Relaxed structures from a DFT study of the Σ25 (430)[001] symmetric tilt grain boundary in fcc Ir

They can include metastable forms and reference structures, such as a clean host or a free molecule. Learned potentials proposed many of the starting structures, and made any amorphous part.

One form of the boundary (Ir122), relaxed in r2SCAN:
122
Lattice="7.69 0 0 -1.9225 9.6125 0 0 0 24.1246" pbc="T T T"
Ir 2.888 0.585 0.096
Ir 6.73 0.583 0.094
Ir 6.723 3.292 0.426
Ir 2.887 3.281 0.495
Ir 2.891 5.968 0.919
Ir -0.968 5.965 0.982
Ir -0.962 8.635 1.3
Ir 2.877 8.627 1.314
Ir 0.988 1.761 1.578
Ir 4.789 1.761 1.575
Ir 0.956 4.442 2.034
Ir 4.809 4.435 2.047
Ir 0.957 7.079 2.51
Ir 4.811 7.052 2.557
Ir 2.873 0.215 2.772
Ir 6.733 0.183 2.754
Ir 6.749 2.851 2.984
Ir 2.842 2.953 3.239
Ir 2.865 5.564 3.648
Ir -0.91 5.506 3.769
Ir -0.954 8.245 4.017
Ir 2.876 8.279 4.01
Ir 0.941 1.376 4.152
Ir 4.825 1.409 4.15
Ir 6.372 3.347 5.385
Ir 4.001 3.974 5.385
Ir 1.277 4.189 5.385
Ir 4.77 6.738 5.385
Ir 0.971 6.841 5.385
Ir 4.807 9.526 5.385
Ir 0.961 9.568 5.385
Ir 0.941 1.376 6.619
Ir 4.825 1.409 6.621
Ir -0.954 8.245 6.753
Ir 2.876 8.279 6.76
Ir -0.91 5.506 7.002
Ir 2.865 5.564 7.123
Ir 2.842 2.953 7.532
Ir 6.749 2.851 7.787
Ir 2.873 0.215 7.999
Ir 6.733 0.183 8.017
Ir 4.811 7.052 8.214
Ir 0.957 7.079 8.26
Ir 0.956 4.442 8.737
Ir 4.809 4.435 8.724
Ir 0.988 1.761 9.192
Ir 4.789 1.761 9.195
Ir -0.962 8.635 9.47
Ir 2.877 8.627 9.457
Ir -0.968 5.965 9.788
Ir 2.891 5.968 9.852
Ir 2.887 3.281 10.275
Ir 6.723 3.292 10.344
Ir 2.888 0.585 10.674
Ir 6.73 0.583 10.676
Ir 0.958 7.486 10.972
Ir 4.807 7.489 10.969
Ir 0.968 4.804 11.414
Ir 4.8 4.809 11.419
Ir 0.961 2.123 11.864
Ir 4.81 2.127 11.861
Ir -0.963 9.03 12.156
Ir 2.88 9.027 12.159
Ir -0.956 6.321 12.488
Ir 2.881 6.331 12.557
Ir 2.876 3.645 12.981
Ir 6.735 3.647 13.045
Ir 2.891 0.986 13.376
Ir 6.729 0.978 13.363
Ir 0.978 7.851 13.638
Ir 4.779 7.852 13.641
Ir 0.958 5.177 14.109
Ir 4.812 5.17 14.096
Ir 4.811 2.534 14.573
Ir 0.957 2.56 14.619
Ir -0.966 9.429 14.816
Ir 2.894 9.398 14.834
Ir -0.982 6.762 15.046
Ir 2.925 6.659 15.301
Ir 2.902 4.048 15.71
Ir 6.677 4.106 15.831
Ir 2.891 1.333 16.072
Ir 6.722 1.368 16.079
Ir 0.943 8.204 16.212
Ir 4.826 8.237 16.214
Ir 4.806 0.045 17.448
Ir 0.96 0.086 17.448
Ir 4.796 2.771 17.448
Ir 0.998 2.874 17.448
Ir 4.49 5.423 17.448
Ir 1.767 5.639 17.448
Ir -0.605 6.265 17.448
Ir 0.943 8.204 18.683
Ir 4.826 8.237 18.681
Ir 2.891 1.333 18.823
Ir 6.722 1.368 18.816
Ir 6.677 4.106 19.064
Ir 2.902 4.048 19.185
Ir 2.925 6.659 19.594
Ir -0.982 6.762 19.849
Ir -0.966 9.429 20.079
Ir 2.894 9.398 20.061
Ir 4.811 2.534 20.323
Ir 0.957 2.56 20.276
Ir 0.958 5.177 20.786
Ir 4.812 5.17 20.799
Ir 0.978 7.851 21.258
Ir 4.779 7.852 21.255
Ir 2.891 0.986 21.519
Ir 6.729 0.978 21.532
Ir 2.876 3.645 21.914
Ir 6.735 3.647 21.851
Ir 2.881 6.331 22.338
Ir -0.956 6.321 22.407
Ir -0.963 9.03 22.739
Ir 2.88 9.027 22.737
Ir 0.961 2.123 23.032
Ir 4.81 2.127 23.035
Ir 0.968 4.804 23.482
Ir 4.8 4.809 23.476
Ir 0.958 7.486 23.923
Ir 4.807 7.489 23.926

One form of the boundary (Ir126), relaxed in r2SCAN:
126
Lattice="7.69 0 0 -1.9225 9.6125 0 0 0 24.9209" pbc="T T T"
Ir 2.888 3.449 0.254
Ir 6.737 3.445 0.254
Ir -0.954 6.157 0.736
Ir 2.89 6.15 0.725
Ir -0.955 8.837 1.073
Ir 2.891 8.84 1.086
Ir 0.971 1.91 1.404
Ir 4.812 1.91 1.409
Ir 0.97 4.622 1.849
Ir 4.813 4.623 1.821
Ir 0.975 7.312 2.266
Ir 4.806 7.315 2.271
Ir 2.887 0.374 2.604
Ir 6.733 0.371 2.603
Ir 2.895 3.096 2.912
Ir 6.739 3.076 2.898
Ir -0.956 5.789 3.393
Ir 2.891 5.781 3.391
Ir -0.962 8.457 3.804
Ir 2.891 8.412 3.858
Ir 0.97 1.535 4.085
Ir 4.81 1.523 4.081
Ir 4.854 4.232 4.457
Ir 0.948 4.257 4.519
Ir 0.941 6.939 4.977
Ir 4.813 6.893 5.034
Ir 0.955 9.602 5.331
Ir 4.816 9.567 5.344
Ir 6.738 2.649 5.476
Ir 2.895 2.707 5.48
Ir -0.937 5.33 6.079
Ir 4.808 1.235 6.715
Ir 0.963 1.263 6.714
Ir -0.96 8.087 6.739
Ir 2.857 8.108 6.685
Ir 4.13 4.944 6.771
Ir 1.783 5.263 6.773
Ir 2.883 2.735 7.946
Ir 6.719 2.729 7.941
Ir 0.948 9.604 8.099
Ir 4.811 9.591 8.094
Ir 4.801 6.917 8.43
Ir 0.934 6.95 8.481
Ir 4.838 4.219 9.04
Ir 0.923 4.252 8.967
Ir 4.807 1.543 9.345
Ir 0.948 1.55 9.342
Ir -0.976 8.438 9.617
Ir 2.88 8.424 9.6
Ir -0.972 5.788 10.03
Ir 2.879 5.793 10.04
Ir 2.872 3.099 10.534
Ir 6.732 3.093 10.522
Ir 2.881 0.372 10.814
Ir 6.712 0.375 10.825
Ir 0.955 7.316 11.174
Ir 4.8 7.317 11.161
Ir 0.951 4.629 11.61
Ir 4.804 4.632 11.641
Ir 0.964 1.925 12.029
Ir 4.79 1.925 12.024
Ir -0.967 8.846 12.352
Ir 2.875 8.851 12.359
Ir -0.97 6.168 12.714
Ir 2.879 6.164 12.715
Ir 2.877 3.462 13.185
Ir 6.721 3.455 13.196
Ir 2.877 0.772 13.546
Ir 6.722 0.775 13.533
Ir 0.955 7.703 13.87
Ir 4.797 7.702 13.864
Ir 0.955 4.989 14.282
Ir 4.797 4.99 14.309
Ir 0.962 2.297 14.732
Ir 4.793 2.3 14.727
Ir -0.965 9.242 15.064
Ir 2.881 9.239 15.064
Ir -0.972 6.536 15.358
Ir 2.873 6.516 15.373
Ir 2.876 3.832 15.851
Ir 6.724 3.824 15.853
Ir 2.876 1.2 16.318
Ir 6.729 1.156 16.264
Ir 0.957 8.09 16.542
Ir 4.798 8.078 16.546
Ir 0.913 5.38 16.917
Ir 4.819 5.355 16.979
Ir 4.826 2.673 17.438
Ir 0.955 2.72 17.494
Ir 0.952 0.045 17.805
Ir 4.812 0.011 17.792
Ir 2.872 6.905 17.94
Ir -0.971 6.963 17.936
Ir 6.705 4.282 18.539
Ir 2.91 1.505 19.145
Ir 6.728 1.526 19.199
Ir 3.984 4.349 19.233
Ir 1.637 4.668 19.231
Ir 4.804 8.349 19.175
Ir 0.959 8.377 19.175
Ir -0.951 6.884 20.401
Ir 2.885 6.877 20.406
Ir 0.956 0.022 20.555
Ir 4.819 0.008 20.559
Ir 0.967 2.695 20.89
Ir 4.833 2.663 20.941
Ir 4.845 5.36 21.427
Ir 0.929 5.393 21.501
Ir 0.961 8.07 21.805
Ir 4.82 8.062 21.803
Ir 2.888 1.188 22.06
Ir 6.743 1.175 22.077
Ir 2.888 3.82 22.501
Ir 6.74 3.825 22.491
Ir -0.964 6.519 22.983
Ir 2.895 6.514 22.995
Ir -0.944 9.237 23.286
Ir 2.886 9.24 23.275
Ir 0.968 2.296 23.622
Ir 4.813 2.296 23.634
Ir 0.963 4.981 24.102
Ir 4.817 4.983 24.07
Ir 0.978 7.687 24.484
Ir 4.804 7.687 24.489
Ir 2.893 0.761 24.82
Ir 6.734 0.766 24.813

One form of the boundary (Ir130), relaxed in r2SCAN:
130
Lattice="7.69 0 0 1.9225 9.6125 0 0 0 25.7214" pbc="T T T"
Ir 3.854 6.912 0.204
Ir 7.696 6.909 0.181
Ir 1.926 0.004 0.573
Ir 5.779 0.01 0.578
Ir 1.933 2.716 0.965
Ir 5.771 2.712 0.97
Ir 5.776 5.384 1.347
Ir 1.93 5.379 1.359
Ir 1.914 8.073 1.71
Ir 5.791 8.074 1.72
Ir 3.848 1.177 2.098
Ir 7.699 1.175 2.122
Ir 3.853 3.861 2.537
Ir 7.697 3.862 2.523
Ir 3.862 6.521 2.894
Ir 7.694 6.514 2.917
Ir 3.841 9.249 3.216
Ir 7.704 9.251 3.218
Ir 1.934 2.336 3.677
Ir 5.772 2.34 3.665
Ir 1.937 4.974 4.103
Ir 5.772 4.963 4.112
Ir 1.936 7.697 4.391
Ir 5.769 7.69 4.388
Ir 3.811 0.765 4.692
Ir 7.729 0.803 4.764
Ir 7.715 3.489 5.227
Ir 3.855 3.457 5.278
Ir 3.842 6.12 5.63
Ir 7.703 6.134 5.632
Ir 3.855 8.873 5.789
Ir 7.692 8.892 5.789
Ir 4.517 1.5 6.96
Ir 6.867 1.825 6.958
Ir 1.924 4.612 6.989
Ir 5.793 4.63 7.048
Ir 1.922 7.413 7.014
Ir 5.762 7.383 7.013
Ir 1.895 1.875 7.672
Ir 7.68 8.851 8.247
Ir 3.833 8.804 8.252
Ir 3.835 6.101 8.393
Ir 7.696 6.129 8.402
Ir 3.838 3.433 8.713
Ir 7.71 3.476 8.772
Ir 7.698 0.801 9.221
Ir 3.8 0.777 9.278
Ir 1.914 7.678 9.637
Ir 5.762 7.668 9.643
Ir 5.759 4.945 9.885
Ir 1.924 4.988 9.935
Ir 1.916 2.334 10.36
Ir 5.759 2.326 10.371
Ir 3.833 9.225 10.811
Ir 7.68 9.251 10.796
Ir 3.839 6.515 11.14
Ir 7.686 6.517 11.138
Ir 3.843 3.855 11.485
Ir 7.678 3.853 11.494
Ir 3.838 1.163 11.911
Ir 7.68 1.163 11.898
Ir 1.911 8.061 12.313
Ir 5.762 8.059 12.303
Ir 1.916 5.367 12.67
Ir 5.76 5.364 12.664
Ir 1.916 2.703 13.042
Ir 5.759 2.7 13.064
Ir 3.834 9.603 13.439
Ir 7.686 9.609 13.434
Ir 3.841 6.9 13.831
Ir 7.68 6.896 13.826
Ir 3.837 4.228 14.208
Ir 7.682 4.233 14.219
Ir 3.822 1.538 14.581
Ir 7.698 1.54 14.571
Ir 1.913 8.437 14.983
Ir 5.764 8.435 14.959
Ir 1.916 5.751 15.383
Ir 5.76 5.751 15.398
Ir 1.919 3.099 15.777
Ir 5.75 3.091 15.754
Ir 1.909 0.361 16.078
Ir 5.772 0.364 16.076
Ir 3.84 7.272 16.525
Ir 7.679 7.276 16.538
Ir 3.84 4.649 16.973
Ir 7.675 4.639 16.964
Ir 3.844 1.922 17.249
Ir 7.677 1.915 17.252
Ir 1.883 8.81 17.624
Ir 5.801 8.847 17.553
Ir 1.897 6.123 18.088
Ir 5.758 6.155 18.139
Ir 1.91 3.479 18.493
Ir 5.771 3.493 18.491
Ir 1.921 0.72 18.65
Ir 5.757 0.74 18.65
Ir 2.746 7.787 19.819
Ir 5.095 8.112 19.821
Ir 3.85 2.229 19.874
Ir 7.69 2.2 19.875
Ir 3.819 4.983 19.908
Ir 7.689 5 19.85
Ir 7.717 7.738 20.533
Ir 1.933 0.761 21.108
Ir 5.78 0.808 21.113
Ir 1.916 3.483 21.262
Ir 5.777 3.512 21.254
Ir 1.902 6.136 21.633
Ir 5.775 6.18 21.573
Ir 1.915 8.812 22.082
Ir 5.812 8.835 22.139
Ir 3.85 1.945 22.503
Ir 7.699 1.934 22.498
Ir 3.853 4.667 22.746
Ir 7.689 4.625 22.796
Ir 3.854 7.286 23.232
Ir 7.696 7.278 23.22
Ir 1.933 0.361 23.656
Ir 5.779 0.388 23.672
Ir 1.926 3.095 23.998
Ir 5.774 3.098 24.001
Ir 5.769 5.758 24.345
Ir 1.935 5.76 24.354
Ir 1.932 8.449 24.759
Ir 5.774 8.45 24.772
Ir 3.85 1.553 25.164
Ir 7.702 1.552 25.173
Ir 3.853 4.249 25.525
Ir 7.697 4.246 25.53

One form of the boundary (Ir62), relaxed in r2SCAN:
62
Lattice="3.845 0 0 1.9225 9.6125 0 0 0 24.4918" pbc="T T T"
Ir 3.845 6.751 0.091
Ir 3.845 9.456 0.553
Ir 1.922 2.515 0.995
Ir 1.922 5.196 1.285
Ir 1.922 7.933 1.581
Ir 3.845 0.99 2.176
Ir 3.845 3.626 2.535
Ir 3.845 6.375 2.724
Ir 3.845 9.092 3.285
Ir 1.922 2.085 3.821
Ir 1.922 4.827 3.963
Ir 1.922 7.518 4.114
Ir 3.845 0.553 5.043
Ir 3.845 3.361 5.312
Ir 3.845 6.082 5.319
Ir 1.922 7.518 6.528
Ir 1.922 1.982 6.743
Ir 1.922 4.802 6.668
Ir 3.845 9.032 7.456
Ir 3.845 6.343 7.911
Ir 3.845 3.574 8.089
Ir 3.845 0.965 8.478
Ir 1.922 7.913 9.054
Ir 1.922 5.145 9.34
Ir 1.922 2.479 9.642
Ir 3.845 9.422 10.124
Ir 3.845 6.716 10.541
Ir 3.845 4.012 10.849
Ir 3.845 1.334 11.178
Ir 1.922 8.25 11.723
Ir 1.922 5.567 12.04
Ir 1.922 2.861 12.337
Ir 1.922 0.156 12.799
Ir 3.845 7.097 13.241
Ir 3.845 4.416 13.531
Ir 3.845 1.68 13.826
Ir 1.922 8.622 14.422
Ir 1.922 5.986 14.781
Ir 1.922 3.237 14.97
Ir 1.922 0.52 15.531
Ir 3.845 7.528 16.066
Ir 3.845 4.786 16.209
Ir 3.845 2.095 16.36
Ir 1.922 9.06 17.289
Ir 1.922 3.53 17.565
Ir 1.922 6.251 17.558
Ir 3.845 2.095 18.774
Ir 3.845 4.81 18.914
Ir 3.845 7.63 18.989
Ir 1.922 0.58 19.702
Ir 1.922 3.269 20.157
Ir 1.922 6.038 20.335
Ir 1.922 8.648 20.723
Ir 3.845 1.699 21.3
Ir 3.845 4.468 21.586
Ir 3.845 7.134 21.888
Ir 1.922 0.19 22.37
Ir 1.922 2.896 22.787
Ir 1.922 5.6 23.095
Ir 1.922 8.279 23.424
Ir 3.845 1.362 23.969
Ir 3.845 4.046 24.286

One form of the boundary (Ir130), relaxed in r2SCAN:
130
Lattice="7.69 0 0 -1.9225 9.6125 0 0 0 25.6821" pbc="T T T"
Ir 2.882 1.703 0.317
Ir 6.726 1.711 0.305
Ir 2.873 4.446 0.634
Ir 6.753 4.441 0.634
Ir -0.969 7.142 1.082
Ir 2.89 7.138 1.099
Ir 0.954 0.166 1.511
Ir 4.812 0.131 1.574
Ir 0.952 2.887 1.81
Ir 4.813 2.864 1.789
Ir 4.835 5.545 2.055
Ir 0.919 5.641 2.276
Ir 0.929 8.263 2.672
Ir 4.859 8.211 2.787
Ir 2.876 1.347 3.034
Ir 6.737 1.315 3.043
Ir 6.714 4.044 3.195
Ir 2.9 4.076 3.191
Ir 0.965 2.637 4.422
Ir 4.806 2.585 4.422
Ir 4.369 6.092 4.422
Ir 2.025 6.683 4.422
Ir -0.689 6.904 4.422
Ir 2.845 9.429 4.422
Ir -0.958 9.538 4.422
Ir 6.714 4.044 5.65
Ir 2.9 4.076 5.654
Ir 2.876 1.347 5.811
Ir 6.737 1.315 5.801
Ir 4.859 8.211 6.058
Ir 0.929 8.263 6.173
Ir 0.919 5.641 6.569
Ir 4.835 5.545 6.79
Ir 0.952 2.887 7.035
Ir 4.813 2.864 7.056
Ir 4.812 0.131 7.27
Ir 0.954 0.166 7.333
Ir 2.89 7.138 7.746
Ir -0.969 7.142 7.763
Ir 2.873 4.446 8.211
Ir 6.753 4.441 8.21
Ir 2.882 1.703 8.528
Ir 6.726 1.711 8.54
Ir 0.969 8.666 8.894
Ir 4.801 8.664 8.873
Ir 0.967 5.977 9.285
Ir 4.799 5.992 9.342
Ir 0.97 3.259 9.693
Ir 4.802 3.262 9.718
Ir 0.957 0.566 10.076
Ir 4.808 0.568 10.069
Ir -0.952 7.515 10.451
Ir 2.879 7.518 10.453
Ir -0.961 4.806 10.843
Ir 2.884 4.806 10.843
Ir 2.888 2.095 11.232
Ir 6.72 2.097 11.235
Ir 0.96 9.045 11.616
Ir 4.811 9.046 11.61
Ir 0.965 6.351 11.967
Ir 4.798 6.353 11.993
Ir 0.968 3.62 12.343
Ir 4.801 3.635 12.401
Ir 0.967 0.949 12.812
Ir 4.798 0.946 12.791
Ir -0.958 7.902 13.146
Ir 2.886 7.91 13.158
Ir -0.985 5.172 13.475
Ir 2.895 5.166 13.475
Ir 2.877 2.474 13.94
Ir 6.737 2.471 13.923
Ir 4.814 9.447 14.352
Ir 0.955 9.482 14.415
Ir 0.954 6.748 14.63
Ir 4.815 6.725 14.651
Ir 0.932 4.067 14.896
Ir 4.849 3.971 15.117
Ir 4.838 1.35 15.513
Ir 0.908 1.401 15.628
Ir -0.969 8.298 15.884
Ir 2.891 8.265 15.875
Ir 2.867 5.537 16.032
Ir -0.946 5.568 16.036
Ir 6.725 0.075 17.263
Ir 2.922 0.183 17.263
Ir 6.457 2.708 17.263
Ir 3.742 2.929 17.263
Ir 1.399 3.521 17.263
Ir 0.962 7.027 17.263
Ir 4.802 6.976 17.263
Ir 2.867 5.537 18.495
Ir -0.946 5.568 18.491
Ir -0.969 8.298 18.642
Ir 2.891 8.265 18.652
Ir 0.908 1.401 18.899
Ir 4.838 1.35 19.014
Ir 4.849 3.971 19.41
Ir 0.932 4.067 19.631
Ir 0.954 6.748 19.897
Ir 4.815 6.725 19.876
Ir 0.955 9.482 20.112
Ir 4.814 9.447 20.174
Ir 2.877 2.474 20.587
Ir 6.737 2.471 20.604
Ir -0.985 5.172 21.051
Ir 2.895 5.166 21.052
Ir -0.958 7.902 21.381
Ir 2.886 7.91 21.369
Ir 0.967 0.949 21.714
Ir 4.798 0.946 21.735
Ir 4.801 3.635 22.126
Ir 0.968 3.62 22.183
Ir 4.798 6.353 22.534
Ir 0.965 6.351 22.559
Ir 0.96 9.045 22.91
Ir 4.811 9.046 22.917
Ir 2.888 2.095 23.294
Ir 6.72 2.097 23.292
Ir -0.961 4.806 23.684
Ir 2.884 4.806 23.684
Ir -0.952 7.515 24.076
Ir 2.879 7.518 24.073
Ir 0.957 0.566 24.451
Ir 4.808 0.568 24.457
Ir 0.97 3.259 24.834
Ir 4.802 3.262 24.808
Ir 0.967 5.977 25.242
Ir 4.799 5.992 25.184
Ir 0.969 8.666 25.632
Ir 4.801 8.664 25.653

The cleaved cell (Ir126), relaxed in r2SCAN:
126
Lattice="7.69 0 0 -1.9225 9.6125 0 0 0 37.9209" pbc="T T F"
Ir 2.882 5.34 6.961
Ir 6.735 2.648 7.313
Ir 2.877 2.744 7.287
Ir 2.883 0.047 7.652
Ir 6.724 0.032 7.662
Ir 1.01 6.915 7.986
Ir 4.742 6.945 7.976
Ir 4.848 4.237 8.268
Ir 0.907 4.251 8.255
Ir 0.972 1.523 8.641
Ir 4.788 1.538 8.618
Ir -0.956 8.436 8.968
Ir 2.869 8.5 9.02
Ir -0.975 5.8 9.358
Ir 2.887 5.795 9.467
Ir 6.726 3.122 9.844
Ir 2.876 3.1 9.878
Ir 2.88 0.427 10.248
Ir 6.72 0.434 10.247
Ir 0.953 7.358 10.606
Ir 4.806 7.366 10.603
Ir 0.946 4.657 10.982
Ir 4.811 4.659 10.993
Ir 0.96 1.963 11.391
Ir 4.797 1.963 11.385
Ir -0.965 8.872 11.744
Ir 2.879 8.885 11.761
Ir -0.969 6.171 12.089
Ir 2.883 6.173 12.097
Ir 2.879 3.473 12.513
Ir 6.723 3.472 12.523
Ir 2.878 0.793 12.908
Ir 6.727 0.801 12.894
Ir 0.959 7.717 13.245
Ir 4.799 7.716 13.244
Ir 0.961 5.008 13.642
Ir 4.797 5.008 13.663
Ir 0.962 2.321 14.097
Ir 4.795 2.325 14.085
Ir -0.961 9.267 14.438
Ir 2.88 9.266 14.443
Ir -0.97 6.552 14.736
Ir 2.877 6.533 14.77
Ir 6.726 3.838 15.218
Ir 2.88 3.852 15.214
Ir 6.734 1.177 15.635
Ir 2.88 1.224 15.688
Ir 0.961 8.101 15.915
Ir 4.798 8.095 15.918
Ir 0.915 5.395 16.279
Ir 4.817 5.365 16.346
Ir 4.84 2.684 16.795
Ir 0.949 2.734 16.859
Ir 4.814 0.027 17.169
Ir 0.954 0.064 17.181
Ir 2.873 6.924 17.322
Ir -0.972 6.981 17.306
Ir 6.697 4.308 17.919
Ir 2.917 1.526 18.53
Ir 6.732 1.542 18.582
Ir 3.977 4.309 18.611
Ir 1.633 4.675 18.606
Ir 0.959 8.393 18.553
Ir 4.811 8.358 18.553
Ir -0.95 6.851 19.769
Ir 2.892 6.862 19.777
Ir 0.963 0.021 19.932
Ir 4.823 0.008 19.936
Ir 0.97 2.695 20.284
Ir 4.835 2.658 20.345
Ir 4.841 5.342 20.816
Ir 0.933 5.372 20.89
Ir 4.823 8.049 21.18
Ir 0.96 8.051 21.182
Ir 2.89 1.171 21.464
Ir 6.748 1.161 21.473
Ir 2.892 3.801 21.906
Ir 6.743 3.805 21.894
Ir -0.963 6.5 22.358
Ir 2.898 6.491 22.362
Ir 2.887 9.23 22.645
Ir -0.941 9.228 22.655
Ir 0.968 2.284 23.017
Ir 4.817 2.284 23.033
Ir 0.966 4.961 23.494
Ir 4.814 4.964 23.47
Ir 0.982 7.67 23.851
Ir 4.803 7.672 23.856
Ir 2.891 0.75 24.211
Ir 6.739 0.751 24.204
Ir 2.892 3.422 24.596
Ir 6.737 3.421 24.602
Ir -0.954 6.12 25.038
Ir 2.891 6.116 25.04
Ir -0.952 8.815 25.378
Ir 2.89 8.819 25.381
Ir 0.969 1.891 25.746
Ir 4.814 1.893 25.752
Ir 4.816 4.581 26.148
Ir 0.967 4.581 26.16
Ir 0.968 7.285 26.516
Ir 4.813 7.288 26.514
Ir 2.89 0.381 26.891
Ir 6.735 0.38 26.891
Ir 2.892 3.073 27.253
Ir 6.735 3.071 27.256
Ir -0.959 5.758 27.667
Ir 2.89 5.756 27.667
Ir -0.955 8.444 28.028
Ir 2.889 8.444 28.031
Ir 0.968 1.532 28.427
Ir 4.813 1.532 28.428
Ir 0.966 4.194 28.913
Ir 4.812 4.197 28.911
Ir 0.968 6.865 29.249
Ir 4.813 6.866 29.249
Ir 0.969 9.56 29.648
Ir 4.814 9.56 29.656
Ir 2.892 2.648 29.929
Ir 6.737 2.645 29.929
Ir -0.953 5.369 30.246
Ir 2.891 5.368 30.246
Ir -0.954 8.062 30.607
Ir 2.89 8.062 30.608
Ir 0.969 1.077 30.96
Ir 4.809 1.079 30.959

The cleaved cell (Ir126), relaxed in r2SCAN:
126
Lattice="7.69 0 0 -1.9225 9.6125 0 0 0 37.9209" pbc="T T F"
Ir 0.983 1.088 6.624
Ir -0.94 8.103 6.925
Ir 2.914 8.012 6.961
Ir -0.935 5.395 7.291
Ir 2.904 5.385 7.299
Ir 2.852 2.683 7.642
Ir 6.804 2.66 7.642
Ir 1.033 9.602 7.915
Ir 4.777 9.611 7.91
Ir 0.969 6.895 8.255
Ir 4.843 6.879 8.27
Ir 4.838 4.179 8.616
Ir 0.978 4.236 8.662
Ir 4.823 1.549 9.023
Ir 0.99 1.553 9.136
Ir -0.943 8.467 9.503
Ir 2.908 8.49 9.49
Ir -0.94 5.772 9.872
Ir 2.905 5.779 9.872
Ir 2.912 3.102 10.286
Ir 6.74 3.094 10.276
Ir 2.911 0.415 10.646
Ir 6.744 0.411 10.65
Ir 0.977 7.321 11.003
Ir 4.835 7.323 11.001
Ir 0.984 4.616 11.402
Ir 4.831 4.609 11.397
Ir 0.982 1.926 11.789
Ir 4.831 1.92 11.792
Ir -0.935 8.845 12.154
Ir 2.901 8.847 12.156
Ir -0.94 6.143 12.501
Ir 2.909 6.152 12.5
Ir 2.906 3.452 12.928
Ir 6.755 3.453 12.937
Ir 2.901 0.78 13.331
Ir 6.759 0.778 13.323
Ir 0.985 7.704 13.668
Ir 4.826 7.696 13.663
Ir 0.983 4.99 14.064
Ir 4.828 4.994 14.076
Ir 0.992 2.305 14.525
Ir 4.823 2.305 14.486
Ir 2.911 9.25 14.871
Ir -0.934 9.252 14.867
Ir -0.943 6.537 15.162
Ir 2.904 6.514 15.177
Ir 2.909 3.834 15.621
Ir 6.755 3.819 15.622
Ir 6.764 1.158 16.049
Ir 2.91 1.201 16.09
Ir 0.988 8.083 16.328
Ir 4.826 8.074 16.331
Ir 0.941 5.38 16.699
Ir 4.849 5.352 16.757
Ir 4.865 2.678 17.208
Ir 0.985 2.73 17.279
Ir 4.845 0.022 17.589
Ir 0.989 0.061 17.604
Ir 2.905 6.91 17.738
Ir -0.942 6.968 17.726
Ir 6.726 4.292 18.337
Ir 2.95 1.52 18.942
Ir 6.76 1.541 18.986
Ir 4.007 4.324 19.02
Ir 1.661 4.673 19.025
Ir 0.993 8.39 18.963
Ir 4.84 8.356 18.962
Ir -0.919 6.875 20.184
Ir 2.92 6.878 20.198
Ir 0.992 0.025 20.351
Ir 4.852 0.014 20.351
Ir 1.001 2.693 20.696
Ir 4.869 2.667 20.745
Ir 4.873 5.356 21.223
Ir 0.969 5.389 21.307
Ir 0.994 8.071 21.597
Ir 4.859 8.065 21.591
Ir 2.925 1.19 21.867
Ir 6.778 1.18 21.884
Ir 2.926 3.817 22.307
Ir 6.775 3.826 22.294
Ir -0.929 6.518 22.761
Ir 2.93 6.508 22.778
Ir -0.908 9.24 23.076
Ir 2.923 9.243 23.069
Ir 1.001 2.302 23.425
Ir 4.85 2.3 23.426
Ir 1.004 4.978 23.906
Ir 4.848 4.981 23.877
Ir 1.016 7.683 24.269
Ir 4.84 7.683 24.27
Ir 2.926 0.77 24.625
Ir 6.771 0.767 24.613
Ir 2.928 3.44 25.005
Ir 6.769 3.445 25.009
Ir 2.925 6.136 25.437
Ir -0.918 6.151 25.431
Ir -0.92 8.849 25.774
Ir 2.924 8.84 25.78
Ir 0.998 1.931 26.13
Ir 4.857 1.93 26.153
Ir 4.844 4.63 26.546
Ir 1.001 4.629 26.581
Ir 1.013 7.326 26.917
Ir 4.835 7.327 26.909
Ir 2.911 0.399 27.271
Ir 6.78 0.394 27.271
Ir 6.787 3.065 27.646
Ir 2.926 3.099 27.661
Ir -0.923 5.783 28.052
Ir 2.918 5.768 28.17
Ir 2.925 8.385 28.519
Ir -0.922 8.485 28.559
Ir 4.867 1.519 28.796
Ir 0.991 1.505 28.901
Ir 1.064 4.159 29.332
Ir 4.802 4.257 29.259
Ir 4.898 6.899 29.544
Ir 0.949 6.898 29.553
Ir 1.038 9.603 29.909
Ir 4.808 9.605 29.915
Ir 2.956 2.605 30.247
Ir 6.709 2.728 30.297
Ir -0.91 5.31 30.556
Ir 4.864 1.184 31.297
